Relaxed structures: P-3m1 SrMg2Bi2(0001) on P63mc AlN(11-20)

4 cells of SrMg2Bi2(0001) on 3 of AlN(11-20), with [11-20] along [0001]; the film is strained by +3.7% and −3.0% in the plane and +0.0% along its normal. The learned potential PET-MAD placed the film on the substrate, for up to three pairs of terminations. DFT then relaxed up to 6 Å on each side of the interface, with the rest of the substrate held and the rest of the film rigid, and the same atoms of each slab alone.

The interface (72 Al, 24 Bi, 24 Mg, 72 N and 12 Sr atoms), relaxed in r2SCAN+rVV10:
204
Lattice="4.9718 0 0 0 16.1163 0 0 0 53.76" pbc="T T F"
N 3.107 0.896 6.619
N 0.623 4.478 6.62
N 3.107 6.269 6.619
N 0.623 9.85 6.62
N 3.107 11.641 6.619
N 0.623 15.223 6.62
Al 4.869 0.734 6.79
Al 2.385 4.64 6.787
Al 4.869 6.106 6.79
Al 2.385 10.012 6.787
Al 4.869 11.478 6.79
Al 2.385 15.384 6.787
N 0.591 1.79 8.14
Al 2.488 1.804 8.102
Al 0.001 3.568 8.101
N 3.077 3.582 8.138
N 0.591 7.162 8.14
Al 2.488 7.176 8.102
Al 0.001 8.94 8.101
N 3.077 8.954 8.138
N 0.591 12.534 8.14
Al 2.488 12.548 8.102
Al 0.001 14.312 8.101
N 3.077 14.327 8.138
N 3.063 0.905 9.695
Al 4.963 0.891 9.714
N 0.577 4.468 9.695
Al 2.478 4.482 9.713
N 3.063 6.277 9.695
Al 4.963 6.263 9.714
N 0.577 9.84 9.695
Al 2.478 9.854 9.713
N 3.063 11.649 9.695
Al 4.963 11.635 9.714
N 0.577 15.212 9.695
Al 2.478 15.226 9.713
N 0.582 1.79 11.248
Al 2.478 1.794 11.25
N 3.068 3.582 11.247
Al 4.963 3.579 11.249
N 0.582 7.162 11.248
Al 2.478 7.166 11.25
N 3.068 8.954 11.247
Al 4.963 8.951 11.249
N 0.582 12.534 11.248
Al 2.478 12.538 11.25
N 3.068 14.326 11.247
Al 4.963 14.323 11.249
N 3.066 0.895 12.796
Al 4.963 0.895 12.796
N 0.58 4.477 12.796
Al 2.478 4.477 12.796
N 3.066 6.267 12.796
Al 4.963 6.267 12.796
N 0.58 9.849 12.796
Al 2.478 9.849 12.796
N 3.066 11.64 12.796
Al 4.963 11.64 12.796
N 0.58 15.221 12.796
Al 2.478 15.221 12.796
N 0.58 1.791 14.347
Al 2.478 1.791 14.347
N 3.066 3.581 14.347
Al 4.963 3.581 14.347
N 0.58 7.163 14.347
Al 2.478 7.163 14.347
N 3.066 8.954 14.347
Al 4.963 8.954 14.347
N 0.58 12.535 14.347
Al 2.478 12.535 14.347
N 3.066 14.326 14.347
Al 4.963 14.326 14.347
N 3.066 0.895 15.898
Al 4.963 0.895 15.898
N 0.58 4.477 15.898
Al 2.478 4.477 15.898
N 3.066 6.267 15.898
Al 4.963 6.267 15.898
N 0.58 9.849 15.898
Al 2.478 9.849 15.898
N 3.066 11.64 15.898
Al 4.963 11.64 15.898
N 0.58 15.221 15.898
Al 2.478 15.221 15.898
N 0.58 1.791 17.449
Al 2.478 1.791 17.449
N 3.066 3.581 17.449
Al 4.963 3.581 17.449
N 0.58 7.163 17.449
Al 2.478 7.163 17.449
N 3.066 8.954 17.449
Al 4.963 8.954 17.449
N 0.58 12.535 17.449
Al 2.478 12.535 17.449
N 3.066 14.326 17.449
Al 4.963 14.326 17.449
Al 0.008 0.886 18.989
N 3.087 0.877 18.982
N 0.606 4.492 18.972
Al 2.5 4.486 18.996
N 3.072 6.279 18.991
Al 4.966 6.276 18.991
Al 2.455 9.849 19.025
N 0.552 9.852 19.026
N 3.036 11.649 19.036
Al 4.94 11.642 19.02
N 0.581 15.206 19.002
Al 2.478 15.212 18.998
N 0.649 1.786 20.497
Al 2.541 1.797 20.529
Al 0.066 3.574 20.509
N 3.144 3.572 20.515
N 0.566 7.189 20.514
Al 2.458 7.176 20.529
Al 4.938 14.32 20.541
N 3.012 8.988 20.614
Al 4.92 8.97 20.601
N 0.519 12.519 20.604
Al 2.423 12.523 20.61
N 3.041 14.314 20.56
N 0.72 4.512 22.013
N 3.093 6.23 22.036
Al 0.107 0.939 22.095
N 3.195 0.893 22.059
Al 2.609 4.445 22.096
Al 0.001 6.259 22.067
N 0.576 15.236 22.092
Al 2.465 15.282 22.076
Al 2.371 9.834 22.23
N 0.468 9.873 22.219
Al 4.856 11.651 22.193
N 2.949 11.661 22.255
N 0.889 1.845 23.49
Al 0.242 3.516 23.472
Al 2.317 7.085 23.464
N 0.533 7.167 23.526
Al 4.764 14.34 23.508
Al 2.679 1.88 23.557
N 3.381 3.579 23.594
N 2.954 14.45 23.648
N 2.94 8.814 23.701
Al 4.785 8.796 23.663
N 0.431 12.634 23.701
Al 2.291 12.714 23.713
Mg 2.26 15.415 25.408
Mg 3.65 3.904 25.63
Mg 2.329 8.68 25.648
Mg 4.925 11.932 25.589
Bi 1.389 5.357 26.13
Bi 4.327 0.983 26.248
Bi 4.811 9.333 26.733
Bi 2.4 12.887 26.69
Sr 1.845 2.367 28.42
Sr 4.343 6.434 28.535
Sr 4.605 14.535 28.545
Sr 2.112 10.464 28.821
Bi 4.508 3.715 30.609
Bi 2.022 7.744 30.609
Bi 4.508 11.773 30.609
Bi 2.022 15.802 30.609
Mg 4.509 0.985 31.568
Mg 2.023 5.014 31.568
Mg 4.509 9.043 31.568
Mg 2.023 13.072 31.568
Mg 4.512 3.752 33.555
Mg 2.026 7.781 33.555
Mg 4.512 11.81 33.555
Mg 2.026 15.839 33.555
Bi 4.51 1.022 34.515
Bi 2.024 5.051 34.515
Bi 4.51 9.08 34.515
Bi 2.024 13.109 34.515
Sr 2.023 2.368 36.534
Sr 4.509 6.397 36.534
Sr 2.023 10.426 36.534
Sr 4.509 14.455 36.534
Bi 4.508 3.715 38.55
Bi 2.022 7.744 38.55
Bi 4.508 11.773 38.55
Bi 2.022 15.802 38.55
Mg 4.509 0.985 39.509
Mg 2.023 5.014 39.509
Mg 4.509 9.043 39.509
Mg 2.023 13.072 39.509
Mg 4.512 3.752 41.496
Mg 2.026 7.781 41.496
Mg 4.512 11.81 41.496
Mg 2.026 15.839 41.496
Bi 4.51 1.022 42.457
Bi 2.024 5.051 42.457
Bi 4.51 9.08 42.457
Bi 2.024 13.109 42.457
Sr 2.027 2.339 44.49
Sr 4.513 6.368 44.49
Sr 2.027 10.397 44.49
Sr 4.513 14.426 44.49
Bi 4.506 3.69 46.623
Bi 2.02 7.719 46.623
Bi 4.506 11.748 46.623
Bi 2.02 15.777 46.623
Mg 4.504 0.951 47.182
Mg 2.018 4.98 47.182
Mg 4.504 9.009 47.182
Mg 2.018 13.038 47.182

The strained slab of P-3m1 SrMg2Bi2(0001) alone (24 Bi, 24 Mg and 12 Sr atoms), relaxed in r2SCAN+rVV10:
60
Lattice="4.9718 0 0 0 16.1163 0 0 0 34.56" pbc="T T F"
Mg 4.451 3.834 6.604
Mg 1.965 7.863 6.604
Mg 4.45 11.892 6.605
Mg 1.965 15.921 6.605
Bi 4.451 1.092 7.194
Bi 1.965 5.121 7.195
Bi 4.451 9.15 7.195
Bi 1.965 13.18 7.195
Sr 1.968 2.446 9.345
Sr 4.452 6.474 9.345
Sr 1.966 10.503 9.345
Sr 4.452 14.533 9.345
Bi 4.451 3.755 11.356
Bi 1.965 7.784 11.356
Bi 4.451 11.813 11.356
Bi 1.965 15.842 11.356
Mg 4.452 1.024 12.315
Mg 1.967 5.054 12.315
Mg 4.452 9.083 12.315
Mg 1.967 13.112 12.315
Mg 4.455 3.791 14.302
Mg 1.97 7.82 14.302
Mg 4.455 11.85 14.302
Mg 1.97 15.879 14.302
Bi 4.453 1.062 15.262
Bi 1.967 5.091 15.262
Bi 4.453 9.12 15.262
Bi 1.967 13.149 15.262
Sr 1.966 2.408 17.281
Sr 4.452 6.437 17.281
Sr 1.966 10.466 17.281
Sr 4.452 14.495 17.281
Bi 4.451 3.755 19.297
Bi 1.965 7.784 19.297
Bi 4.451 11.813 19.297
Bi 1.965 15.842 19.297
Mg 4.452 1.024 20.257
Mg 1.967 5.054 20.257
Mg 4.452 9.083 20.257
Mg 1.967 13.112 20.257
Mg 4.455 3.791 22.243
Mg 1.97 7.82 22.243
Mg 4.455 11.85 22.243
Mg 1.97 15.879 22.243
Bi 4.453 1.062 23.204
Bi 1.967 5.091 23.204
Bi 4.453 9.12 23.204
Bi 1.967 13.149 23.204
Sr 1.97 2.379 25.237
Sr 4.456 6.408 25.237
Sr 1.97 10.437 25.237
Sr 4.456 14.466 25.237
Bi 4.449 3.729 27.37
Bi 1.963 7.758 27.37
Bi 4.449 11.788 27.37
Bi 1.963 15.817 27.37
Mg 4.447 0.99 27.929
Mg 1.961 5.019 27.929
Mg 4.447 9.048 27.929
Mg 1.961 13.078 27.929
